Relaxed structures: amorphous Al52Ca25P23 oxide

A learned potential made each cell by melting and quenching, and DFT then relaxed it at 0 K.

A cell of the glass, with its volume free (Al21Ca10O64P9), relaxed in r2SCAN+rVV10:
104
Lattice="10.8102 0 0 0 10.8102 0 0 0 10.8102" pbc="T T T"
O 3.007 4.828 0.156
Ca 4.903 6.452 0.329
Al 7.049 9.38 0.307
Ca 8.474 1.841 0.427
O 9.716 5.915 0.367
O 2.843 7.7 0.544
O 5.483 0.001 0.945
O 9.93 0.085 0.988
O 7.907 4.23 1.306
O 2.151 2.796 1.549
O 10.091 2.924 1.705
Al 2.364 4.534 1.744
Al 9.841 4.687 1.661
O 6.263 2.486 1.785
O 0.787 5.2 1.79
Ca 9.203 7.718 2.05
O 0.485 8.994 1.984
O 7.413 9.256 2.049
P 6.764 3.863 2.209
O 5.524 4.787 2.152
P 10.616 10.349 2.239
Al 5.612 0.917 2.395
O 4.857 7.485 2.441
Al 0.698 2.313 2.553
O 0.817 0.561 2.76
Ca 2.597 8.376 2.849
O 2.995 5.176 3.193
O 9.506 5.573 3.196
O 4.084 0.736 3.284
O 7.198 6.877 3.32
O 9.549 10.059 3.32
O 6.926 0.79 3.519
Al 7.792 10.103 3.53
O 7.241 3.973 3.713
Al 4.558 4.797 3.733
P 5.738 7.318 3.661
Ca 0.888 5.146 4.132
Al 8.082 5.557 4.17
O 0.538 2.953 4.25
O 5.741 8.612 4.442
O 1.523 7.267 4.51
O 4.642 3.317 4.582
O 5.219 6.185 4.579
P 3.668 0.28 4.699
O 2.847 9.829 4.663
Ca 6.482 2.185 5.294
O 7.689 9.826 5.325
O 2.845 1.363 5.447
O 4.997 0.164 5.513
O 10.015 0.891 5.623
O 10.353 8.446 5.557
P 0.651 7.459 5.745
Al 10.625 2.495 5.791
O 8.296 5.988 5.794
Al 3.666 2.866 5.963
Al 5.886 9.502 5.984
O 0.12 6.053 6.135
O 2.476 4.148 6.319
Al 8.743 0.01 6.391
O 9.395 3.543 6.612
Ca 0.788 10.348 6.627
O 1.603 8.047 6.861
Ca 8.353 8.007 6.947
O 4.619 8.58 6.933
Al 9.387 5.33 7.008
O 7.689 1.263 7.11
O 4.96 2.558 7.089
O 0.765 2.32 7.337
Al 3.231 7.666 7.388
O 6.714 9.624 7.628
O 9.51 9.852 7.583
O 3.379 5.974 7.685
P 2.475 4.723 7.773
O 6.379 6.668 7.857
Al 8.223 2.765 8.001
O 7.682 4.496 8.032
O 1.148 5.084 8.367
O 9.37 6.497 8.383
Al 6.798 0.442 8.631
O 3.144 3.628 8.639
Al 5.297 8.987 8.632
P 6.617 5.451 8.694
P 0.361 1.911 8.769
Al 5.027 2.893 8.812
O 0.689 0.44 8.866
O 9.624 2.193 9.022
O 3.404 8.419 9.028
O 5.053 10.772 8.961
O 6.77 2.25 9.131
O 5.394 4.632 9.087
Ca 9.922 9.824 9.748
O 1.05 2.686 9.879
O 1.064 8.509 9.856
Al 8.716 6.676 10.002
O 7.147 5.879 10.085
O 7.703 10.721 10.072
O 4.098 2.088 10.236
O 5.792 8.445 10.24
P 2.494 8.744 10.286
Ca 1.021 6.138 10.394
Al 4.338 0.355 10.502
Al 2.664 3.118 10.462
O 8.524 8.258 10.689
O 2.869 10.16 10.727

A cell of the glass, with its volume free (Al19Ca9O60P9), relaxed in r2SCAN+rVV10:
97
Lattice="10.539 0 0 0 10.539 0 0 0 10.539" pbc="T T T"
O 3.15 9.897 0.059
O 10.478 9.72 0.275
O 7.798 5.642 0.447
O 3.939 6.588 0.406
Al 2.496 1.688 0.731
O 6.675 2.377 0.741
O 10.446 4.47 0.843
O 4.262 2.016 0.919
P 5.26 3.168 0.935
O 2.101 3.386 1
O 7.625 0.067 1.102
Al 2.415 7.17 1.084
Al 9.519 0.164 1.385
Al 9.154 5.506 1.508
O 5.033 9.502 1.464
Ca 5.944 6.418 1.646
O 9.85 7.155 1.581
O 9.647 1.859 1.709
P 1.181 4.315 1.738
O 1.812 5.687 1.935
Al 3.343 9.881 2.037
O 2.127 0.646 2.064
O 5.397 4.015 2.15
Al 6.562 9.595 2.253
O 7.428 8.114 2.433
O 2.526 8.348 2.366
Al 9.117 8.169 2.799
O 9.672 9.799 2.877
O 8.883 4.675 3.027
Al 9.415 2.866 3.129
O 0.726 3.683 3.06
O 4.98 7.467 3.601
O 6.672 10.512 3.676
O 3.786 10.445 3.843
Ca 0.93 0.31 3.911
O 7.669 2.852 3.987
O 6.804 5.928 4.238
Al 6.615 1.516 4.424
Ca 2.744 7.508 4.455
O 9.284 7.577 4.466
O 10.015 2.032 4.65
Al 7.91 4.593 4.594
O 0.918 6.221 4.749
P 5.511 6.603 4.728
P 3.721 0.957 4.943
O 4.948 1.934 4.928
O 2.457 1.787 4.968
O 4.458 5.606 5.135
Ca 1.056 3.685 5.331
P 10.133 6.618 5.338
Ca 7.583 9.161 5.515
O 9.346 5.333 5.605
O 1.68 9.401 5.572
O 7.311 0.9 5.915
Al 9.03 1.298 5.933
O 5.836 7.533 5.974
O 9.617 10.228 6.195
O 3.894 0.179 6.3
O 7.223 4.201 6.272
O 10.362 7.463 6.644
Ca 4.848 4.066 6.711
Al 0.35 9.218 6.679
O 2.501 4.651 6.783
O 3.111 7.644 6.755
Al 2.903 9.39 7.046
O 8.935 2.529 7.166
P 7.716 3.402 7.511
Al 4.717 7.481 7.453
Ca 5.743 0.641 7.597
O 7.126 9.305 7.822
O 6.451 2.721 7.978
O 0.917 3.225 7.951
P 2.343 3.733 8.028
O 3.488 2.75 8.057
O 1.391 9.48 8.126
O 4.787 5.943 8.231
Ca 1.427 6.605 8.239
O 7.443 6.912 8.329
O 4.372 9.12 8.299
O 8.323 4.253 8.625
P 7.355 8.319 8.958
O 2.479 4.759 9.239
Al 8.386 5.824 9.338
O 10.004 6.437 9.406
O 8.293 1.333 9.662
Ca 10.204 2.626 9.737
Al 4.109 5.371 9.714
O 8.608 8.6 9.758
O 5.893 0.438 9.866
Al 1.492 9.954 9.924
O 1.437 1.217 9.959
O 6.174 8.273 9.964
Al 4.803 9.449 10.132
O 5.116 4.043 10.228
O 1.452 7.813 10.275
P 7.12 1.067 10.529
Al 10.167 7.898 10.459

A cell of the glass, with its volume free (Al21Ca10O64P9), relaxed in r2SCAN+rVV10:
104
Lattice="11.1098 0 0 0 11.1098 0 0 0 11.1098" pbc="T T T"
P 9.446 2.925 0.067
O 9.161 4.416 0.111
O 7.676 6.628 0.191
O 1.734 6.836 0.234
O 10.54 8.505 0.39
Al 1.515 2.851 0.492
P 2.814 5.834 0.544
O 2.279 4.427 0.563
O 10.86 2.67 0.67
P 10.615 9.987 0.762
O 8.391 2.163 0.877
O 7.309 9.013 1.029
Al 2.496 11.009 1.104
O 0.912 10.281 1.285
O 5.91 4.878 1.371
O 2.08 1.557 1.577
O 3.573 6.244 1.794
Ca 6.281 2.586 1.886
O 9.575 10.249 1.917
O 6.084 0.248 1.973
Ca 8.291 5.443 2.019
O 3.649 10.523 2.346
Al 8.333 9.091 2.455
O 9.129 7.547 2.596
Al 5.043 5.711 2.677
P 4.863 0.193 2.889
O 4.383 1.719 2.969
O 1.851 3.632 3.139
Al 2.652 2.107 3.17
O 6.305 6.747 3.172
O 10.176 5.597 3.54
Ca 10.685 1.658 3.85
O 8.261 1.853 3.793
O 4.334 4.709 3.883
P 9.669 6.951 3.944
O 7.47 9.196 3.927
Al 2.566 4.827 4.185
O 6.408 3.384 4.327
O 5.171 10.833 4.28
O 2.071 6.417 4.441
Al 6.91 7.633 4.509
O 10.721 7.892 4.525
O 2.039 1.318 4.61
P 7.759 2.873 4.83
O 8.73 4.033 4.933
O 8.467 6.867 4.91
Ca 7.403 11.039 5.091
O 10.036 0.117 5.316
Al 4.817 3.796 5.394
Al 0.815 6.96 5.406
O 0.058 2.982 5.592
O 2.905 3.884 5.683
Al 1.731 2.564 5.884
O 5.845 7.567 5.941
Ca 3.733 0.08 6.087
Al 10.078 4.242 6.087
O 7.664 2.143 6.199
O 4.857 2.238 6.187
O 5.67 5.054 6.406
O 11.021 5.687 6.365
P 9.907 10.807 6.763
O 8.796 9.797 6.894
O 6.083 10.933 6.863
P 5.825 6.437 7.023
O 1.129 7.711 6.962
Al 5.825 1.44 7.375
O 1.946 1.805 7.426
O 0.146 10.363 7.406
O 9.261 3.989 7.624
O 3.077 9.743 7.582
O 9.56 0.945 7.663
O 7.069 6.689 7.842
Al 1.47 9.201 7.78
Al 0.62 6.252 7.907
O 4.57 6.659 7.941
Al 8.583 2.429 7.981
Ca 6.91 9.231 7.972
O 1.968 5.391 8.481
O 4.425 1.235 8.601
O 6.896 2.27 8.557
Al 3.03 2.348 8.662
Al 3.622 5.382 8.749
O 4.167 3.726 8.822
Ca 0.278 1.013 9.093
Ca 8.619 5.618 9.192
O 10.698 6.633 9.261
O 1.441 8.786 9.485
Al 5.736 3.178 9.576
Ca 3.815 8.94 9.555
O 9.441 2.37 9.728
O 6.453 4.729 9.791
O 8.05 8.618 9.818
O 5.991 10.416 9.85
O 1.938 2.247 10.033
Al 4.827 0.54 10.184
Al 0.477 7.648 10.37
O 3.937 5.883 10.512
O 5.729 7.688 10.626
O 10.204 10.892 10.726
O 3.38 10.84 10.756
O 5.468 2.043 10.912
P 7.22 8.067 10.93
Al 5.883 5.836 10.974
Ca 7.73 0.062 11.069

A cell of the glass, with its volume free (Al21Ca10O64P9), relaxed in r2SCAN+rVV10:
104
Lattice="11.1846 0 0 0 11.1846 0 0 0 11.1846" pbc="T T T"
Ca 10.797 1.938 0.235
O 7.019 6.626 0.341
O 4.054 8.93 0.326
Ca 6.461 8.877 0.323
O 3.82 0.228 0.533
O 0.874 4.102 0.597
Ca 5.473 4.956 0.576
Al 2.668 1.586 0.735
O 6.896 3.062 0.732
O 9.3 3.834 0.754
Al 11.049 5.648 0.962
O 1.085 7.019 1.036
O 1.221 0.834 1.316
P 3.834 10.059 1.319
Al 8.081 6.765 1.782
O 9.742 6.309 1.925
O 9.51 1.247 2.01
O 2.951 2.719 2.017
O 7.872 8.494 2.038
O 2.564 9.893 2.17
O 5.096 10.023 2.202
Al 1.523 3.72 2.552
O 4.758 5.219 2.647
Al 1.174 6.937 2.748
Al 1.54 0.073 2.843
Ca 7.353 1.883 2.813
O 0.639 5.244 2.802
O 5.145 1.435 3.108
O 0.067 2.722 3.067
O 7.571 5.646 3.059
P 10.319 1.485 3.283
Ca 9.683 4.773 3.604
O 11.143 0.231 3.666
Al 3.631 2.273 3.689
Al 7.736 9.11 3.652
O 7.251 10.843 3.664
Al 5.486 11.005 3.669
Al 6.102 5.209 3.774
O 2.63 6.879 3.783
O 0.464 8.083 3.892
O 2.591 0.834 4.004
O 2.685 3.922 4.019
Al 3.584 5.425 3.985
O 6.498 3.545 4.349
O 9.326 1.86 4.388
O 6.565 8.192 4.542
O 9.106 9.178 4.759
Al 10.274 7.971 5.045
O 4.999 5.666 5.109
Al 1.714 7.742 5.145
O 4.929 10.376 5.186
O 10.202 6.196 5.27
O 4.429 2.411 5.387
P 5.904 2.775 5.598
Ca 8.448 0.066 5.679
O 6.799 1.601 5.843
Al 5.749 8.965 5.828
O 2.755 8.813 5.982
Ca 3.027 11.074 5.984
O 1.861 6.357 6.353
O 0.155 8.214 6.436
Al 0.138 5.793 6.572
O 5.922 3.833 6.734
O 11.18 3.989 6.772
Al 5.574 5.969 6.767
O 5.029 7.704 6.8
O 6.858 9.721 7.06
Al 3.282 7.489 7.151
O 0.814 1.783 7.45
O 0.849 10.537 7.598
O 9.564 2.303 7.758
P 10.968 2.924 7.819
O 6.883 5.685 7.901
O 4.118 5.855 7.87
Al 0.947 8.804 7.874
O 10.404 6.114 8.104
O 2.833 0.624 8.279
P 1.319 0.571 8.421
Al 6.647 3.964 8.423
O 8.361 11.034 8.385
O 2.503 8.256 8.494
P 7.14 10.036 8.544
O 6.748 2.216 8.602
O 2.643 4.119 8.652
Al 8.303 1.55 8.782
P 3.844 4.921 9.063
O 0.07 3.348 9.26
O 5.069 4.012 9.331
O 0.093 8.078 9.323
O 7.577 8.811 9.348
O 5.999 10.697 9.306
Ca 4.661 1.45 9.416
P 11.075 6.55 9.412
Ca 8.09 6.59 9.5
O 0.642 0.648 9.734
O 1.196 5.821 9.672
O 7.807 4.257 9.896
Al 1.595 3.917 10.128
O 3.711 5.706 10.369
O 8.678 1.964 10.46
O 2.699 2.526 10.499
O 10.14 6.191 10.562
Ca 2.443 7.637 10.632
P 8.164 3.322 11.093

A cell of the glass, with its volume free (Al19Ca10O61P9), relaxed in r2SCAN+rVV10:
99
Lattice="10.6183 0 0 0 10.6183 0 0 0 10.6183" pbc="T T T"
O 5.326 4.908 0.208
O 6.975 1.064 0.289
Ca 5.24 8.178 0.331
O 4.196 10.33 0.276
O 9.549 0.062 0.371
O 0.104 5.137 0.447
P 3.835 5.221 0.401
Al 7.931 10.123 0.728
Ca 1.42 2.746 0.921
O 1.02 7.345 0.899
Ca 0.836 9.623 0.909
O 9.135 7.081 1.122
P 10.486 6.394 1.29
Al 6.89 5.051 1.404
O 2.375 0.734 1.627
O 8.252 3.689 1.589
P 3.572 10.404 1.706
O 6.533 6.792 1.756
O 3.574 5.486 1.936
O 3.098 8.971 1.972
O 7.257 9.636 2.241
Ca 6.495 1.958 2.48
O 10.537 3.099 2.505
O 5.991 4.142 2.616
O 4.661 0.204 2.704
O 0.093 6.117 2.79
O 10.479 9.081 2.775
P 9.111 3.409 2.88
Al 6.955 8.024 2.9
Ca 2.19 7.17 2.965
Al 4.544 4.753 3.275
O 8.465 2.201 3.597
O 3.74 3.218 3.698
O 8.927 4.665 3.767
O 5.533 8.442 3.89
O 8.209 7.564 4.073
Al 9.516 6.295 4.199
P 0.152 9.102 4.232
Al 5.467 10.245 4.414
O 1.469 9.836 4.46
O 5.425 1.534 4.622
O 4.525 5.868 4.588
O 0.158 7.616 4.751
P 4.223 2.45 4.939
O 2.7 7.554 5.089
O 9.674 9.818 5.053
Al 4.437 7.788 5.152
Al 8.148 8.878 5.301
O 7.023 10.19 5.303
O 3.066 1.591 5.451
O 4.161 9.698 5.517
Al 2.618 10.5 5.608
Ca 8.999 1.353 5.707
O 6.86 5.121 5.653
O 1.385 5.03 5.936
O 4.66 3.471 5.999
O 9.227 5.816 6.072
Al 5.196 5.348 6.191
O 8.495 3.337 6.344
Al 1.802 6.79 6.343
P 8.073 4.748 6.463
O 5.217 7.203 6.618
O 0.457 2.635 6.677
O 8.215 8.186 6.861
O 1.57 0.041 7.001
P 1.091 4.006 7.062
O 0.508 7.77 7.26
Al 9.431 7.112 7.416
O 2.36 3.412 7.736
O 2.823 6.62 7.73
Al 0.662 9.444 7.922
Al 1.668 1.665 7.969
O 5.04 5.071 7.995
O 7.832 5.065 7.954
Ca 6.532 9.166 7.969
O 0.302 4.786 8.116
O 9.801 10.324 8.118
Ca 4.45 2.855 8.283
Al 4.475 6.987 8.282
O 6.338 0.867 8.466
O 3.207 1.064 8.672
O 4.394 8.776 8.771
O 9.441 6.981 9.126
O 8.521 1.97 9.173
Al 6.401 5.159 9.174
O 6.186 6.967 9.205
Al 3.334 10.059 9.279
Al 9.832 0.805 9.44
Ca 1.316 6.588 9.365
O 1.682 9.338 9.381
P 7.02 1.734 9.493
O 0.628 1.835 9.454
O 6.405 3.132 9.499
Ca 9.335 4.152 9.583
Al 8.056 7.168 10.207
O 7.455 8.869 10.234
O 3.582 6.541 10.28
O 7.681 5.389 10.44
O 2.989 4.068 10.55

A cell of the glass, with its volume free (Al21Ca10O64P9), relaxed in r2SCAN+rVV10:
104
Lattice="10.8111 0 0 0 10.8111 0 0 0 10.8111" pbc="T T T"
O 2.511 6.021 0.098
O 10.66 4.92 0.247
O 1.479 8.101 0.323
P 0.661 9.465 0.258
O 9.953 7.333 0.367
O 1.825 10.467 0.393
Al 2.083 1.84 0.626
O 4.611 4.761 0.56
Al 3.28 7.621 0.603
O 0.346 1.777 0.835
O 2.366 3.673 0.791
O 5.738 2.041 1.026
Al 6.387 8.633 1.04
Al 7.077 0.809 1.254
O 7.789 7.637 1.304
O 4.841 7.897 1.398
O 10.508 9.564 1.439
Al 5.546 3.663 1.636
Ca 9.86 3.329 1.684
O 6.295 10.186 1.86
O 6.896 4.758 1.999
Al 9.406 7.545 2.079
O 2.817 1.399 2.208
O 8.253 1.469 2.346
O 2.799 7.034 2.394
Ca 0.781 0.266 2.66
O 9.128 5.753 2.733
O 4.531 3.744 3.042
Ca 4.788 6.075 3.034
O 0.436 7.448 3.01
P 7.801 5.126 3.215
O 2.215 9.332 3.184
P 1.883 7.857 3.301
Ca 4.456 10.199 3.306
Al 3.317 2.564 3.404
O 10.51 2.123 3.677
O 8.88 8.215 3.657
Al 8.87 1.271 3.946
O 8.091 3.909 4.033
O 6.968 6.166 4.014
O 1.869 3.3 4.113
O 9.74 10.499 4.173
O 3.878 1.346 4.572
P 0.537 2.907 4.743
P 8.957 9.266 4.745
O 2.177 7.385 4.766
Ca 10.774 6.452 5.022
O 10.571 4.143 5.09
O 7.577 9.819 5.106
O 4.812 8.845 5.176
O 4.697 6.142 5.396
O 8.282 1.66 5.496
Al 6.402 6.364 5.699
Al 3.715 7.575 5.721
O 0.74 1.96 5.931
O 9.746 8.615 5.898
P 4.138 1.276 6.123
O 5.368 0.415 6.256
Ca 8.665 3.711 6.351
Al 6.18 9.454 6.368
O 7.02 7.744 6.574
O 4.241 2.702 6.682
O 2.898 0.632 6.778
O 1.301 5.209 6.927
O 7.168 5.287 6.873
Al 8.297 0.793 7.001
O 9.752 6.103 6.999
Al 0.869 0.449 7.052
O 9.863 0.088 7.346
O 1.125 9.527 7.313
O 3.362 7.53 7.426
O 7.234 10.387 7.646
Al 8.108 6.767 7.712
Al 10.24 9.167 7.735
P 0.157 5.539 7.833
Ca 2.153 3.024 7.868
Ca 5.215 4.471 7.933
O 5.209 9.036 8.012
O 8.337 2.197 8.067
O 10.339 4.25 8.456
P 4.429 7.782 8.507
O 8.984 8.164 8.526
O 1.086 1.301 8.558
O 5.291 6.585 8.755
O 0.527 6.535 8.921
Ca 2.859 10.47 9
Al 6.491 10.129 9.202
O 5.849 2.834 9.314
O 3.277 4.373 9.271
O 8.228 5.991 9.424
Al 7.482 2.34 9.553
Ca 10.092 1.154 9.722
O 10.754 9.655 9.746
O 5.056 0.054 9.807
O 3.681 8.262 9.773
Al 9.338 4.697 9.935
O 3.175 1.784 10.078
Al 4.876 1.699 10.231
O 6.963 8.753 10.16
O 7.588 0.699 10.321
Al 8.427 7.641 10.262
O 8.57 3.268 10.549
Al 0.627 6.464 10.707
P 3.19 4.618 10.757
